Relaxed structures: Pm-3m TbHg(100) on P63mc InN(11-20)

5 cells of TbHg(100) on 2 of InN(11-20), with [02-1] along [1-101]; the film is strained by +5.0% and −2.0% in the plane and −1.6% along its normal. The learned potential PET-MAD placed the film on the substrate, for up to three pairs of terminations. DFT then relaxed up to 6 Å on each side of the interface, with the rest of the substrate held and the rest of the film rigid, and the same atoms of each slab alone.

The interface (20 Hg, 52 In, 52 N and 20 Tb atoms), relaxed in r2SCAN+rVV10:
144
Lattice="5.723 6.1322 0 -5.723 6.1322 0 0 0 50.4" pbc="T T F"
N 0.711 1.997 7.288
N -2.15 4.13 7.291
N 3.573 4.13 7.291
N 0.712 8.13 7.288
In -0.124 3.882 7.541
In -2.986 8.377 7.538
In 2.737 8.377 7.538
In -0.124 10.014 7.541
In 0.01 0.993 9.041
In -2.851 5.137 9.043
In 2.872 5.137 9.043
In 0.01 7.125 9.041
N 0.709 5.1 9.086
N -2.153 7.163 9.086
N 3.57 7.163 9.086
N 0.709 11.232 9.086
N 0.695 2.032 10.842
N -2.167 4.099 10.843
N 3.556 4.099 10.843
N 0.695 8.164 10.842
In 0.003 4.077 10.881
In -2.858 8.185 10.88
In 2.865 8.185 10.88
In 0.003 10.209 10.881
In 0.011 1.022 12.622
In -2.851 5.11 12.622
N 0.705 5.11 12.622
In 2.872 5.11 12.622
N -2.157 7.154 12.622
In 0.011 7.154 12.622
N 3.566 7.154 12.622
N 0.705 11.242 12.622
N 0.705 2.044 14.392
N -2.157 4.088 14.392
In 0.011 4.088 14.392
N 3.566 4.088 14.392
In -2.851 8.176 14.392
N 0.705 8.176 14.392
In 2.872 8.176 14.392
In 0.011 10.22 14.392
In 0.011 1.022 16.162
In -2.851 5.11 16.162
N 0.705 5.11 16.162
In 2.872 5.11 16.162
N -2.157 7.154 16.162
In 0.011 7.154 16.162
N 3.566 7.154 16.162
N 0.705 11.242 16.162
N 0.705 2.044 17.932
N -2.157 4.088 17.932
In 0.011 4.088 17.932
N 3.566 4.088 17.932
In -2.851 8.176 17.932
N 0.705 8.176 17.932
In 2.872 8.176 17.932
In 0.011 10.22 17.932
In 0.011 1.022 19.703
In -2.851 5.11 19.703
N 0.705 5.11 19.703
In 2.872 5.11 19.703
N -2.157 7.154 19.703
In 0.011 7.154 19.703
N 3.566 7.154 19.703
N 0.705 11.242 19.703
N 0.705 2.044 21.473
N -2.157 4.088 21.473
In 0.011 4.088 21.473
N 3.566 4.088 21.473
In -2.851 8.176 21.473
N 0.705 8.176 21.473
In 2.872 8.176 21.473
In 0.011 10.22 21.473
In 0.011 1.022 23.243
In -2.851 5.11 23.243
N 0.705 5.11 23.243
In 2.872 5.11 23.243
N -2.157 7.154 23.243
In 0.011 7.154 23.243
N 3.566 7.154 23.243
N 0.705 11.242 23.243
N -2.101 3.983 24.914
N 0.713 2.052 25.024
In 0.052 4.093 24.989
In 2.842 8.099 25.036
In -2.849 8.22 24.99
In -0.038 10.226 25.001
N 3.518 4.132 25.11
N 0.675 8.191 25.054
In -2.77 5.158 26.514
In -0.018 0.995 26.735
N 0.662 5.218 26.716
N -2.184 7.191 26.745
N 0.799 11.28 26.656
N 3.554 7.048 26.778
In -0.008 7.303 26.899
In 2.841 4.979 27.034
N -2.456 4.186 28.459
In -0.187 4.421 28.476
In -3.161 7.655 28.615
In 0.957 10.441 28.63
In 3.449 8.149 28.667
N 0.229 2.066 28.774
N 0.439 8.222 28.857
N 2.933 3.808 28.992
Tb 1.384 6.805 30.288
Tb -1.101 9.142 30.29
Tb -0.26 0.53 30.431
Tb -2.367 5.036 30.594
Tb 1.38 3.414 30.653
Hg -1.422 2.646 32.361
Hg 3.264 5.214 32.437
Hg -3.564 7.333 32.536
Hg 1.03 9.995 32.455
Hg -0.401 6.405 32.609
Tb 0.88 3.893 34.101
Tb 5.53 6.314 34.149
Tb 2.056 7.564 34.135
Tb -1.401 8.84 34.126
Tb -2.524 5.025 34.303
Hg -1.376 2.642 35.93
Hg 3.202 5.094 35.93
Hg -0.232 6.321 35.93
Hg -3.665 7.547 35.93
Hg 0.913 10 35.93
Tb 0.913 3.868 37.749
Tb -2.521 5.094 37.749
Tb 5.492 6.321 37.749
Tb 2.058 7.547 37.749
Tb -1.376 8.774 37.749
Hg -1.378 2.649 39.547
Hg 3.2 5.102 39.547
Hg -0.234 6.328 39.547
Hg -3.668 7.555 39.547
Hg 0.911 10.008 39.547
Tb 0.913 3.863 41.41
Tb -2.521 5.09 41.41
Tb 5.491 6.316 41.41
Tb 2.058 7.543 41.41
Tb -1.376 8.769 41.41
Hg -1.376 2.634 43.016
Hg 3.202 5.087 43.016
Hg -0.232 6.314 43.016
Hg -3.666 7.54 43.016
Hg 0.913 9.993 43.016

The strained slab of Pm-3m TbHg(100) alone (20 Hg and 20 Tb atoms), relaxed in r2SCAN+rVV10:
40
Lattice="5.723 6.1322 0 -5.723 6.1322 0 0 0 25.6" pbc="T T F"
Tb 0.912 3.903 6.702
Tb -2.522 5.129 6.702
Tb 5.49 6.356 6.702
Tb 2.056 7.582 6.702
Tb -1.377 8.808 6.702
Hg -1.377 2.676 8.156
Hg 3.201 5.129 8.156
Hg -0.233 6.355 8.156
Hg -3.667 7.582 8.156
Hg 0.912 10.035 8.156
Tb 0.912 3.901 10.147
Tb -2.521 5.127 10.147
Tb 5.491 6.353 10.147
Tb 2.057 7.58 10.147
Tb -1.377 8.806 10.147
Hg -1.377 2.673 11.93
Hg 3.202 5.126 11.93
Hg -0.232 6.353 11.93
Hg -3.666 7.579 11.93
Hg 0.913 10.032 11.93
Tb 0.912 3.9 13.748
Tb -2.521 5.126 13.748
Tb 5.491 6.353 13.748
Tb 2.057 7.579 13.748
Tb -1.377 8.806 13.748
Hg -1.379 2.681 15.546
Hg 3.199 5.134 15.546
Hg -0.234 6.36 15.546
Hg -3.668 7.586 15.546
Hg 0.91 10.039 15.546
Tb 0.912 3.895 17.409
Tb -2.522 5.122 17.409
Tb 5.491 6.348 17.409
Tb 2.057 7.574 17.409
Tb -1.377 8.801 17.409
Hg -1.377 2.666 19.015
Hg 3.201 5.119 19.015
Hg -0.232 6.345 19.015
Hg -3.666 7.572 19.015
Hg 0.912 10.025 19.015
